Relaxed point defects in Na3ErV2O8 (P21/c)

Each is one defect in a periodic cell, named by the atoms that it adds and removes. Nearby atoms may have rearranged, and its site needn't be the most stable one. Unless it was free, the lattice is the bulk crystal's, which may come from another functional.

O in place of one Er atom (Er7Na24O65V16, charge +1, atomic moments summing to 1.7 μB), loosely relaxed in r2SCAN:
112
Lattice="0.3869 9.7011 7.142 -0.3869 9.7011 -7.142 -10.543 0 7.1592" pbc="T T T"
O -0.591 8.269 -5.591
O -0.243 10.519 -3.943
O -1.541 11.011 -3.795
Er -5.623 9.68 -3.555
O -3.732 8.539 -3.355
Na -0.181 15.933 -2.052
V -2.974 7.898 -1.931
O -1.319 8.251 -1.923
O -5.151 11.026 -1.8
O -3.302 6.188 -1.726
Na -2.682 10.958 -1.464
O -1.702 13.16 -1.456
O -1.696 3.511 -1.424
O -3.619 8.716 -0.597
Na -0.161 9.439 -0.284
Er -2.8 4.861 -0.053
O -4.565 13.211 -0.101
Na -5.591 9.676 0.016
Er -2.753 14.491 -0.019
O -0.912 6.047 0.244
O -6.321 6.098 0.184
O -0.877 15.655 0.21
O -1.854 1.053 0.586
O -1.955 10.581 0.674
O -7.652 10.606 0.856
O -3.786 15.854 1.418
O -3.775 6.168 1.468
Na -8.327 8.297 1.47
Na -2.722 8.33 1.511
V -5.463 6.607 1.593
V -0.007 6.636 1.589
V -5.456 16.292 1.595
V 0.004 16.294 1.557
Na -2.648 17.962 1.564
O -2.182 3.521 1.734
O -2.266 13.15 1.729
O -0.213 8.355 1.756
O -7.83 13.128 1.81
V -2.34 1.832 1.947
O -5.722 8.317 1.854
V -2.555 11.445 1.981
Na -5.317 3.462 2.218
O -4.241 11.046 2.198
O -10.109 11.27 2.249
V -8.146 11.49 2.165
Na -5.304 13.192 2.207
O -3.922 1.388 2.362
O -6.084 5.774 2.903
O -6.083 15.449 2.903
O -0.626 5.899 2.959
O -0.68 15.692 2.991
Na -8.168 5.048 3.405
O -1.643 10.948 3.358
Na -2.652 5.029 3.469
O -7.2 10.991 3.464
Na -8.142 14.746 3.463
Er -5.284 9.653 3.587
Na -2.485 14.482 3.625
O -8.663 8.321 3.71
O -3.425 8.468 3.815
O -9.993 3.946 4.204
O -9.921 13.518 4.158
O -4.432 3.913 4.334
O -4.428 13.555 4.341
O -0.822 8.373 4.986
Na -5.277 15.842 5.029
O -6.294 18.038 4.968
Na -5.225 6.159 5.054
Na -10.634 6.309 5.067
V -7.923 7.885 5.142
O -6.221 8.315 5.067
V -7.986 17.645 5.123
V -2.506 7.952 5.19
O -4.85 11.011 5.318
O -8.209 6.163 5.414
O -2.757 6.242 5.434
O -8.254 15.942 5.415
V -10.559 3.094 5.53
O -10.244 11.129 5.481
V -5.035 3.026 5.627
Na -2.428 11.093 5.604
V -5.068 12.712 5.639
V -10.545 12.811 5.562
Na -7.905 1.391 5.691
O -6.715 3.399 5.848
Na -7.909 11.024 5.795
O -6.739 13.15 5.785
O -8.608 8.74 6.427
O -8.591 18.505 6.424
O -3.068 8.769 6.537
O -9.619 3.552 6.914
Na 0.24 9.529 6.867
O -9.655 13.38 6.926
Na -5.203 9.433 6.973
O -4.157 13.17 7.047
Er -7.801 4.843 7.097
Er -7.777 14.552 7.132
O -5.975 6.108 7.347
O -6.925 10.617 7.865
O -8.887 6.114 8.597
Na -7.809 8.355 8.572
O -8.858 15.823 8.61
O -7.332 13.187 8.858
O -5.275 8.308 9.003
Na -10.39 3.815 9.167
V -7.538 11.484 9.162
Na -10.364 13.123 9.184
O -9.212 11.076 9.356
O -6.602 11.038 10.55
Er -10.339 9.711 10.653
O -8.488 8.433 10.868
O -9.92 11.092 12.388

O in place of one Er atom (Er7Na24O65V16, charge -1), loosely relaxed in r2SCAN:
112
Lattice="0.3869 9.7011 7.142 -0.3869 9.7011 -7.142 -10.543 0 7.1592" pbc="T T T"
O -0.56 8.187 -5.654
O -3.782 8.527 -3.396
O -0.756 10.685 -3.313
O -2.103 11.24 -3.33
Na -0.147 15.963 -2.179
O -1.345 8.167 -1.997
O -0.212 10.97 -2.032
V -2.987 7.923 -1.948
O -5.225 11.025 -1.843
O -3.353 6.199 -1.724
O -1.685 13.319 -1.434
O -1.654 3.46 -1.317
Na -2.933 11.026 -1.135
O -3.59 8.773 -0.61
Na -0.263 9.318 -0.321
Na -5.693 9.402 -0.196
O -4.47 13.208 -0.21
Er -2.756 4.896 -0.07
Er -2.745 14.616 0.02
O -0.782 15.578 0.036
O -6.362 6.023 0.207
O -0.902 6.107 0.185
Na -10.693 9.998 0.266
O -7.24 10.712 0.634
O -1.8 10.642 0.793
O -1.795 0.994 0.973
O -3.792 6.193 1.442
Na -2.771 8.399 1.509
O -3.719 15.945 1.497
V 0.014 16.226 1.45
V -5.49 6.586 1.595
V -0.008 6.619 1.569
Na -8.492 8.436 1.578
V -5.417 16.346 1.632
Na -2.51 18.094 1.572
O -2.307 13.194 1.745
O -2.288 3.544 1.762
O -5.76 8.285 1.83
O -0.231 8.334 1.816
O -7.609 13.245 1.767
O -9.576 11.224 1.893
V -7.93 11.517 1.941
Na -5.237 13.126 2.046
Na -5.343 3.497 2.12
V -2.486 11.489 2.073
V -2.506 1.89 2.164
O -4.146 11.022 2.218
O -4.153 1.457 2.256
O -0.706 15.526 2.806
O -6.056 5.756 2.929
O -0.63 5.796 2.893
O -6.035 15.551 2.965
Na -8.144 5.073 3.432
Na -2.715 5.13 3.437
O -7.169 10.93 3.414
Er -5.366 9.691 3.534
O -1.604 11.042 3.491
Na -2.68 14.741 3.455
Er 0.183 9.722 3.571
Er -5.251 19.378 3.553
Na -7.871 14.422 3.675
O -8.762 8.138 3.751
O -3.472 8.474 3.807
O -4.398 3.854 4.23
O -9.977 3.961 4.225
O -4.441 13.525 4.207
O -9.935 13.577 4.216
Na -10.58 6.363 4.822
O -0.885 8.302 4.904
O -6.308 18.022 4.962
Na -5.316 6.162 5.081
O -6.252 8.361 5.054
Na -5.286 15.855 5.101
V -8.002 17.629 5.15
V -7.952 7.888 5.175
V -2.565 7.981 5.186
O -4.863 11.03 5.304
O -8.267 15.915 5.422
O -8.132 6.168 5.492
O -2.889 6.284 5.472
V -5.07 12.736 5.541
V -10.628 12.798 5.508
V -5.026 3.038 5.556
V -10.519 3.108 5.564
Na -7.811 1.419 5.682
Na -7.877 11.008 5.669
O -6.751 13.205 5.679
O -6.679 3.507 5.759
Na -2.385 11.089 5.803
O -8.666 8.803 6.417
O -3.052 8.869 6.53
O -8.563 18.493 6.463
O -9.583 3.613 6.92
O -9.612 13.007 6.862
O -4.156 13.236 6.926
Na -5.233 9.465 6.955
Er -7.82 14.506 7.128
Er -7.75 4.842 7.187
O -5.871 6.077 7.386
O -7.005 10.638 7.831
O -8.873 6.19 8.568
Na -7.874 8.384 8.576
O -8.831 15.756 8.586
O -7.351 13.192 8.868
O -5.328 8.355 8.955
Na -10.32 3.546 9.179
V -7.589 11.484 9.157
Na -10.428 13.184 9.256
O -9.257 11.094 9.398
O -6.664 10.995 10.53
O -8.523 8.439 10.919
O -9.871 11.094 12.47

O in place of one Er atom (Er7Na24O65V16, charge -3), loosely relaxed in r2SCAN:
112
Lattice="0.3869 9.7011 7.142 -0.3869 9.7011 -7.142 -10.543 0 7.1592" pbc="T T T"
O -0.615 8.204 -5.624
O -2.234 11.272 -3.806
O -3.829 8.512 -3.38
O -1.381 8.317 -1.951
V -3.009 7.921 -1.948
O -3.297 6.184 -1.791
O -5.174 11 -1.815
Na -2.415 10.91 -1.593
O -1.693 3.531 -1.439
O -1.712 13.24 -1.423
O -3.684 8.656 -0.597
Na -0.174 9.341 -0.285
Er -2.75 4.912 -0.06
Na -5.646 9.464 -0.14
O -4.525 13.219 -0.133
Er -2.737 14.543 0.004
O -0.875 15.682 0.016
O -0.9 6.139 0.183
O -6.385 6.154 0.199
O -1.995 1.029 0.647
O -1.926 10.547 0.702
O -7.248 10.657 0.747
O -3.812 6.244 1.378
V -0.033 16.247 1.429
Na -2.766 8.358 1.499
O -9.781 11.485 1.456
O -3.735 15.883 1.519
V -0.01 6.574 1.592
V -5.483 6.651 1.587
Na -2.532 18.155 1.579
O -2.49 3.604 1.678
Na -8.656 8.442 1.657
O -2.283 13.139 1.714
V -5.419 16.313 1.678
V -2.687 1.877 1.934
O -5.687 8.349 1.881
O -0.242 8.285 1.875
O -7.62 13.166 1.855
V -7.95 11.437 2.032
V -2.516 11.431 1.994
O -4.378 1.376 2.062
Na -5.321 3.565 2.147
Na -5.279 13.093 2.066
Na 0.096 13.185 2.127
O -4.176 11.019 2.232
Na -0.112 3.332 2.484
O -9.462 10.498 2.548
O -0.73 15.514 2.784
O -0.634 5.708 2.895
O -6.059 5.788 2.904
O -6.047 15.539 3.023
Na -8.18 5.178 3.39
O -1.606 10.968 3.392
O -7.058 10.958 3.469
Na -2.663 14.65 3.459
Er -5.249 0.032 3.555
Er -5.294 9.681 3.625
Na -2.519 4.695 3.707
O -8.745 7.908 3.816
O -3.416 8.459 3.81
Na -7.847 14.363 3.765
O -9.967 4.006 4.189
O -4.498 13.537 4.184
O -4.531 3.882 4.313
O -9.84 13.561 4.369
Na -10.645 6.499 4.776
O -0.857 8.302 4.955
Na -10.647 15.869 4.991
O -6.325 18.089 5.017
Na -5.292 6.105 5.091
O -6.218 8.338 5.092
Na -5.253 15.94 5.128
V -7.873 7.753 5.228
V -2.538 7.903 5.183
V -8.002 17.663 5.184
O -2.859 6.197 5.417
O -4.791 11.056 5.356
V -10.548 3.16 5.516
O -7.915 6.033 5.525
V -5.107 12.764 5.536
O -8.234 15.953 5.45
V -5.048 2.99 5.641
O -10.366 11.156 5.626
Na -8.038 10.897 5.651
Na -2.368 11.081 5.654
V -10.544 12.815 5.721
O -6.794 13.193 5.694
Na -7.905 1.378 5.768
O -6.714 3.348 5.921
O -8.639 8.593 6.483
O -3.102 8.72 6.529
O -8.613 18.538 6.475
O -9.641 3.674 6.873
O -4.237 13.362 6.894
O -9.665 13.368 7.12
Na -5.038 9.733 7.208
Er -7.814 14.532 7.169
Na -10.511 0.23 7.307
Er -7.769 4.759 7.281
O -5.891 6.015 7.46
O -7.053 10.63 7.846
O -8.871 6.18 8.591
Na -7.792 8.334 8.609
O -8.861 15.837 8.562
O -7.309 13.198 8.905
O -5.343 8.324 9
V -7.61 11.493 9.174
O -9.284 11.101 9.397
O -6.733 10.972 10.567
Er -10.345 9.696 10.738
O -8.503 8.437 10.922
O -9.907 11.138 12.423

O in place of one Er atom (Er7Na24O65V16, charge +2, atomic moments summing to 0.8 μB), loosely relaxed in r2SCAN:
112
Lattice="0.3869 9.7011 7.142 -0.3869 9.7011 -7.142 -10.543 0 7.1592" pbc="T T T"
O -0.61 8.256 -5.588
O -0.242 10.532 -3.927
O -1.558 10.99 -3.794
Er -5.645 9.686 -3.559
O -3.731 8.539 -3.33
Na -0.182 15.927 -2.05
V -2.956 7.905 -1.932
O -1.296 8.252 -1.94
O -5.155 11.021 -1.806
O -3.302 6.211 -1.722
Na -2.713 11.02 -1.495
O -1.699 13.17 -1.452
O -1.71 3.51 -1.421
O -3.544 8.761 -0.567
Na -0.168 9.463 -0.279
O -4.567 13.195 -0.1
Er -2.807 4.855 -0.033
Na -5.598 9.668 -0.001
Er -2.767 14.479 -0.03
O -6.325 6.111 0.195
O -0.928 6.06 0.247
O -0.865 15.631 0.244
O -1.857 1.055 0.586
O -2.005 10.557 0.638
O -7.671 10.606 0.856
O -3.775 15.835 1.439
O -3.782 6.163 1.476
Na -8.284 8.306 1.457
Na -2.697 17.976 1.55
V -5.469 6.611 1.606
V -0.005 6.643 1.586
Na -2.695 8.299 1.562
V -5.446 16.284 1.601
V 0.017 16.279 1.561
O -2.19 3.521 1.735
O -2.247 13.134 1.722
O -0.197 8.365 1.752
O -7.828 13.124 1.813
V -2.344 1.83 1.949
O -5.711 8.328 1.854
V -2.566 11.437 1.969
Na -5.317 3.463 2.219
O -4.247 11.058 2.201
V -8.156 11.487 2.171
Na -5.314 13.193 2.207
O -10.118 11.285 2.259
O -3.926 1.375 2.361
O -6.097 5.788 2.919
O -6.087 15.445 2.902
O -0.627 5.916 2.957
O -0.665 15.736 3.047
O -1.645 10.924 3.327
Na -8.157 5 3.421
Na -2.645 5.031 3.475
O -7.206 10.973 3.465
Na -8.147 14.742 3.467
Er -5.277 9.658 3.591
Na -2.507 14.497 3.596
O -8.67 8.299 3.704
O -3.427 8.463 3.826
O -9.933 13.524 4.141
O -10.054 3.977 4.158
O -4.429 3.912 4.339
O -4.417 13.56 4.336
O -0.815 8.379 4.997
Na -5.287 15.837 5.028
O -6.289 18.05 4.997
Na -5.203 6.15 5.058
Na -10.606 6.284 5.138
V -7.906 7.867 5.143
O -6.219 8.307 5.074
V -7.983 17.646 5.138
V -2.499 7.953 5.197
O -4.846 11.013 5.313
O -8.193 6.16 5.425
O -2.735 6.243 5.445
O -8.249 15.944 5.422
V -10.578 3.11 5.508
O -10.245 11.135 5.466
V -5.041 3.02 5.623
Na -2.43 11.085 5.599
V -5.06 12.716 5.63
V -10.541 12.816 5.55
Na -7.916 1.394 5.691
O -6.721 3.397 5.84
Na -7.908 11.049 5.787
O -6.732 13.156 5.767
O -8.619 8.759 6.396
O -8.611 18.501 6.434
O -3.065 8.773 6.538
O -9.622 3.581 6.873
Na 0.229 9.547 6.862
O -9.64 13.392 6.907
Na -5.182 9.446 6.985
O -4.163 13.172 7.046
Er -7.776 4.829 7.122
Er -7.764 14.537 7.12
O -5.962 6.11 7.345
O -6.938 10.591 7.854
O -8.888 6.112 8.587
Na -7.801 8.347 8.583
O -8.857 15.819 8.629
O -7.332 13.172 8.844
O -5.252 8.301 9.008
Na -10.399 3.827 9.144
V -7.543 11.47 9.149
Na -10.362 13.072 9.134
O -9.215 11.064 9.348
O -6.61 11.036 10.542
Er -10.324 9.696 10.659
O -8.474 8.432 10.875
O -9.93 11.113 12.374

O in place of one Er atom (Er7Na24O65V16, charge -2, atomic moments summing to 0.9 μB), loosely relaxed in r2SCAN:
112
Lattice="0.3869 9.7011 7.142 -0.3869 9.7011 -7.142 -10.543 0 7.1592" pbc="T T T"
O -0.547 8.203 -5.577
O -2.289 11.182 -3.804
O -3.832 8.488 -3.392
O -1.394 8.312 -1.957
V -3.021 7.92 -1.949
O -3.297 6.182 -1.781
O -5.161 11.016 -1.808
Na -2.506 10.94 -1.583
O -1.678 3.501 -1.395
O -1.67 13.173 -1.398
O -3.714 8.668 -0.611
Na -0.153 9.419 -0.356
Er -2.771 4.902 -0.068
O -4.523 13.225 -0.14
Na -5.617 9.6 -0.036
Er -2.701 14.518 -0.028
O -0.853 15.688 0.053
O -0.887 6.115 0.169
O -6.37 6.158 0.224
O -1.948 1.012 0.647
O -1.913 10.586 0.675
O -7.511 10.556 0.845
O -3.787 6.249 1.419
Na -2.726 8.378 1.444
Na -8.455 8.307 1.534
O -3.737 15.88 1.464
V 0.001 16.239 1.465
V -0.016 6.629 1.564
V -5.47 6.659 1.609
Na -2.502 18.144 1.616
O -2.473 3.593 1.682
O -2.292 13.148 1.722
V -5.42 16.292 1.666
O -0.216 8.35 1.779
V -2.674 1.851 1.925
O -5.725 8.357 1.903
O -7.665 13.096 1.859
O -4.372 1.355 2.028
O -9.953 11.406 1.975
V -2.528 11.439 1.977
Na -5.309 3.547 2.14
Na -5.263 13.125 2.084
O -4.198 11.004 2.188
V -7.999 11.425 2.162
Na -0.198 3.622 2.297
O -0.683 15.503 2.825
O -6.042 5.805 2.93
O -0.702 5.857 2.891
O -9.615 10.458 2.88
O -6.007 15.499 3.022
Na -8.166 5.148 3.4
O -1.631 10.949 3.375
Na -2.679 14.708 3.421
Na -2.731 4.979 3.482
O -7.023 10.975 3.501
Er -5.23 0.028 3.553
Er -5.226 9.651 3.658
Na -7.886 14.438 3.717
O -8.666 8 3.761
O -3.362 8.454 3.788
O -4.443 13.506 4.185
O -9.896 13.598 4.236
O -4.545 3.906 4.315
O -9.916 3.986 4.311
Na -10.641 6.472 4.834
O -0.812 8.336 4.993
Na -10.656 15.858 4.994
O -6.34 18.102 5.002
Na -5.283 6.111 5.142
O -6.187 8.315 5.099
Na -5.26 15.972 5.135
V -8.01 17.657 5.145
V -7.861 7.781 5.202
V -2.499 7.916 5.185
O -2.813 6.212 5.412
O -4.788 11.047 5.373
O -10.26 11.15 5.446
O -8.22 15.948 5.432
O -7.998 6.058 5.517
V -5.09 12.762 5.531
V -5.05 3.004 5.638
V -10.541 3.11 5.597
V -10.507 12.799 5.61
Na -7.903 1.345 5.717
Na -2.375 11.094 5.656
O -6.777 13.194 5.654
Na -7.949 10.923 5.755
O -6.725 3.32 5.954
O -8.624 8.636 6.446
O -8.641 18.513 6.442
O -3.085 8.733 6.517
O -4.252 13.369 6.905
O -9.659 3.54 7.027
Na 0.206 9.592 6.974
O -9.607 13.33 7.007
Er -7.788 14.516 7.147
Er -7.811 4.762 7.236
Na -4.99 9.764 7.266
O -5.938 5.99 7.472
O -7.035 10.61 7.884
O -8.892 6.15 8.607
Na -7.772 8.32 8.573
O -8.84 15.792 8.566
O -7.281 13.198 8.898
O -5.343 8.298 9.008
V -7.589 11.501 9.197
Na -10.418 13.218 9.291
O -9.273 11.154 9.415
O -6.714 10.988 10.591
Er -10.344 9.711 10.682
O -8.51 8.431 10.881
O -9.92 11.104 12.423

O in place of one V atom (Er8Na24O65V15, charge +1), loosely relaxed in r2SCAN:
112
Lattice="0.3869 9.7011 7.142 -0.3869 9.7011 -7.142 -10.543 0 7.1592" pbc="T T T"
O -0.624 8.387 -5.244
O -2.017 11.006 -3.678
Er -5.616 9.72 -3.513
O -3.766 8.425 -3.215
O -1.286 8.802 -1.98
O -3.201 6.066 -1.798
V -2.816 7.987 -1.839
O -5.209 11.089 -1.76
O -1.707 3.439 -1.359
Na -2.726 11.014 -1.391
O -1.733 13.172 -1.357
O -1.865 6.385 -1.182
O -3.576 8.623 -0.522
O -8.969 8.753 -0.547
O -4.588 13.353 -0.152
Na -5.57 9.58 -0.041
Er -2.719 14.576 0.092
O -0.957 15.953 0.141
Er -2.687 4.793 0.18
O -6.373 6.161 0.207
Na -10.771 9.9 0.196
O -7.35 10.778 0.649
O -1.883 0.958 0.744
O -1.874 10.514 0.751
O -3.843 6.164 1.434
O -3.868 15.89 1.425
Na -2.716 18.03 1.506
O -0.922 5.83 1.611
V -5.506 6.625 1.621
Na -2.543 8.11 1.593
Na -8.195 8.295 1.602
V -5.523 16.35 1.646
V -0.065 16.384 1.556
O -0.101 8.087 1.69
O -2.227 13.108 1.727
O -7.839 13.265 1.798
O -2.236 3.497 1.858
O -5.779 8.333 1.889
V -2.493 11.404 2.027
V -8.007 11.53 1.983
V -2.5 1.776 2.065
Na -5.289 3.461 2.134
O -9.689 11.084 2.09
O -4.174 1.362 2.24
O -4.183 11.058 2.198
Na -5.252 13.216 2.151
O -0.755 15.533 2.822
O -6.15 5.764 2.905
O -6.147 15.511 2.955
O -1.615 10.933 3.444
O -7.134 10.994 3.375
Er -5.278 9.72 3.564
Er -10.701 9.813 3.596
Na -7.852 4.58 3.799
Na -2.355 4.611 3.823
O -3.507 8.371 3.79
Na -2.301 14.182 3.77
Na -7.915 14.377 3.818
O -8.957 8.423 3.864
O -10.034 3.897 4.184
O -10.162 13.873 4.206
O -4.472 3.896 4.277
O -4.447 13.616 4.298
Na -10.459 6.222 4.686
O -0.891 8.254 4.839
Na -5.221 6.207 5.026
O -6.318 8.369 5.002
V -2.561 7.874 5.146
Na -5.268 15.928 5.064
Na -10.536 16.062 5.138
O -6.282 18.119 5.097
V -7.987 7.932 5.209
O -10.16 11.241 5.248
O -4.863 11.078 5.333
V -7.953 17.656 5.265
O -8.25 6.213 5.445
O -2.806 6.168 5.426
V -10.575 3.071 5.541
V -10.579 12.908 5.53
O -8.181 15.941 5.488
V -5.078 3.1 5.615
V -5.057 12.789 5.619
Na -7.815 1.372 5.67
Na -7.801 11.096 5.706
O -6.774 3.556 5.761
Na -2.42 10.998 5.779
O -6.736 13.249 5.786
O -3.102 8.736 6.478
O -8.55 8.762 6.542
O -9.667 3.66 6.882
O -9.675 13.45 6.89
Na -5.18 9.498 7.034
O -4.129 13.27 7.005
Na -10.527 9.673 7.056
Er -7.818 4.882 7.178
Er -7.786 14.589 7.246
O -6.091 6.232 7.403
O -6.924 10.674 7.821
O -10.446 6.72 8.263
O -8.94 15.914 8.59
O -9.136 6.187 8.678
Na -7.94 8.299 8.721
O -7.453 13.151 8.925
O -5.297 8.36 9.067
V -7.598 11.424 9.144
Na -10.288 3.73 9.15
Na -10.306 13.147 9.154
O -9.268 10.908 9.261
O -6.692 10.969 10.545
Er -10.317 9.68 10.778
O -8.494 8.455 11.038
O -9.877 11.054 12.453

O in place of one V atom (Er8Na24O65V15, charge -1), loosely relaxed in r2SCAN:
112
Lattice="0.3869 9.7011 7.142 -0.3869 9.7011 -7.142 -10.543 0 7.1592" pbc="T T T"
O -0.628 8.358 -5.333
O -1.993 10.923 -3.743
Er -5.655 9.718 -3.545
O -3.824 8.416 -3.261
O -1.191 8.4 -2.152
Na -0.117 6.238 -2.107
V -2.854 7.926 -1.924
O -5.149 11.064 -1.798
O -3.014 6.202 -1.655
Na -2.754 11.087 -1.515
O -1.695 3.512 -1.38
O -1.694 13.173 -1.371
O -3.437 8.709 -0.567
Na -0.176 9.564 -0.197
O -4.588 13.345 -0.191
Er -2.728 14.578 -0.001
Er -2.779 4.774 0.059
Na -5.286 9.826 0.14
O -6.341 6.107 0.197
O -0.881 15.836 0.157
O -0.937 6.182 0.395
O -1.926 10.778 0.628
O -1.934 0.924 0.688
O -7.351 10.537 0.706
O -3.779 15.921 1.385
O -3.814 6.105 1.499
Na -2.527 8.135 1.541
Na -8.125 8.314 1.451
Na -2.785 18.081 1.52
O -0.23 6.515 1.578
V -5.481 6.603 1.61
V -0.005 16.346 1.556
V -5.447 16.361 1.582
O -7.543 13.092 1.711
O -2.191 3.488 1.764
O -0.326 8.61 1.804
O -2.345 13.239 1.762
O -5.689 8.315 1.854
V -2.48 1.778 2.023
V -7.926 11.43 2.005
V -2.568 11.517 1.973
Na -5.364 3.419 2.148
O -4.253 11.069 2.127
O -9.632 11.13 2.168
Na -5.214 13.277 2.158
O -4.15 1.401 2.259
O -0.833 5.998 2.657
O -6.142 5.821 2.931
O -6.045 15.513 2.901
O -0.632 15.544 2.883
Na -2.701 4.971 3.441
O -7.104 10.903 3.435
O -1.693 11.035 3.381
Er -10.676 9.736 3.524
Er 0.139 9.727 3.498
Na -8.033 14.578 3.494
Er -5.25 9.703 3.568
Na -7.996 4.774 3.65
O -8.885 8.402 3.748
Na -2.357 14.383 3.748
O -3.421 8.431 3.762
O -10.005 3.915 4.196
O -4.485 3.908 4.235
O -10.033 13.729 4.245
O -4.416 13.632 4.343
Na -10.651 16.005 4.854
O -6.309 8.349 4.993
O -0.879 8.416 5.034
Na -5.212 15.948 5.006
O -6.35 18.067 4.969
Na -5.247 6.197 5.062
V -7.996 7.923 5.152
V -2.544 7.935 5.163
V -8.019 17.623 5.162
O -10.26 11.119 5.254
O -4.807 11.056 5.313
O -8.251 6.22 5.445
O -2.744 6.21 5.364
O -8.223 15.905 5.403
V -10.549 3.087 5.549
V -5.068 3.072 5.569
V -10.559 12.817 5.551
V -5.066 12.755 5.616
Na -7.855 1.327 5.729
O -6.749 3.44 5.718
Na -2.392 11.042 5.707
Na -7.897 11.085 5.706
O -6.74 13.177 5.758
O -8.631 8.768 6.446
O -3.215 8.715 6.481
O -8.631 18.418 6.502
O -9.605 3.615 6.88
O -9.634 13.3 6.93
Na -5.323 9.447 6.993
Na 0.284 9.578 7.002
O -4.189 13.227 7.037
Er -7.809 14.557 7.147
Er -7.758 4.854 7.216
O -5.954 6.201 7.318
O -6.995 10.706 7.8
O -8.874 15.9 8.554
Na -8.564 7.97 8.653
O -8.749 5.727 8.795
O -7.354 13.212 8.884
O -5.183 8.368 9.005
V -7.589 11.494 9.147
Na -10.217 3.799 9.158
Na -10.381 13.186 9.194
O -9.26 11.133 9.372
O -6.661 11.018 10.534
O -8.58 8.421 10.956
O -9.909 11.091 12.469

O in place of one V atom (Er8Na24O65V15, charge -3), loosely relaxed in r2SCAN:
112
Lattice="0.3869 9.7011 7.142 -0.3869 9.7011 -7.142 -10.543 0 7.1592" pbc="T T T"
O -0.639 8.375 -5.287
O -2.053 10.884 -3.738
Er -5.697 9.725 -3.513
O -3.867 8.476 -3.244
O -1.252 8.347 -2.2
V -2.93 7.904 -1.913
O -5.136 11.068 -1.776
O -3.285 6.216 -1.682
Na -2.736 11.006 -1.464
O -1.76 13.17 -1.408
O -1.634 3.585 -1.314
O -3.422 8.738 -0.547
O -4.57 13.336 -0.175
O -1.067 6.54 -0.137
Na -0.311 9.184 -0.135
Er -2.73 14.602 0.008
Er -2.623 4.968 0.179
Na -5.296 9.793 0.169
O -6.539 6.247 0.294
O -0.971 15.879 0.27
O -1.884 10.767 0.666
O -7.367 10.513 0.752
O -0.559 5.668 0.949
O -4.004 6.162 1.408
O -3.73 15.938 1.438
Na -8.164 8.292 1.48
V -5.409 16.346 1.622
V -0.054 16.353 1.627
Na -2.757 18.047 1.553
O -2.329 3.361 1.749
V -5.604 6.682 1.678
Na -2.316 7.989 1.658
O -7.545 13.065 1.747
O -2.337 13.25 1.757
O -5.761 8.398 1.947
V -2.545 1.677 1.996
O -0.139 8.576 1.965
V -2.553 11.528 1.985
Na -5.174 3.556 2.073
O -1.462 5.846 2.101
O -4.24 11.071 2.131
V -7.921 11.413 2.059
Na -5.225 13.246 2.121
O -4.233 1.311 2.176
O -9.629 11.131 2.243
O -5.963 15.466 2.934
O -6.192 5.871 3.024
O -0.671 15.545 2.962
O -1.692 11.094 3.414
Er 0.17 9.806 3.482
O -7.084 10.918 3.492
Na -7.974 14.555 3.533
Er -10.71 9.729 3.572
Er -5.208 9.736 3.629
Na -2.299 4.539 3.763
O -8.901 8.386 3.761
O -3.43 8.419 3.795
Na -2.425 14.402 3.794
Na -7.828 4.6 3.859
O -9.945 3.931 4.232
O -4.435 3.905 4.238
O -10.12 13.693 4.157
O -4.45 13.538 4.259
Na -10.557 6.246 4.97
Na -5.162 6.243 5.046
O -6.297 8.401 5.043
O -0.894 8.48 5.025
Na -5.306 15.943 5.123
O -6.36 18.133 5.06
V -2.517 7.916 5.175
V -7.979 7.951 5.166
V -8.023 17.618 5.213
O -10.33 11.133 5.283
O -2.726 6.183 5.354
O -4.754 11.054 5.4
O -8.086 15.888 5.378
O -8.199 6.259 5.5
V -10.609 12.841 5.518
V -10.502 3.132 5.606
V -5.047 3.084 5.574
V -5.034 12.772 5.626
O -6.714 3.479 5.733
Na -2.335 11.124 5.724
Na -7.885 1.349 5.808
Na -7.941 11.088 5.806
O -6.717 13.19 5.814
O -8.644 8.826 6.427
O -3.203 8.649 6.516
O -8.666 18.362 6.571
O -9.51 3.639 6.912
Na 0.192 9.42 6.918
O -9.669 13.332 6.884
O -4.109 13.351 6.953
Na -5.224 9.53 7.09
Er -7.849 14.577 7.156
Er -7.735 4.961 7.348
O -5.835 6.169 7.318
O -1.561 10.535 7.816
O -6.991 10.689 7.872
Na -8.418 8.12 8.635
O -8.947 15.86 8.582
O -8.514 5.867 8.923
O -7.268 13.256 8.893
O -5.223 8.349 9.049
Na -10.153 3.695 9.088
V -7.549 11.556 9.195
Na -10.366 13.278 9.235
O -9.226 11.278 9.421
Na -10.117 6.664 10.243
O -6.671 11.076 10.612
O -8.542 8.469 11.006
O -9.906 11.128 12.568
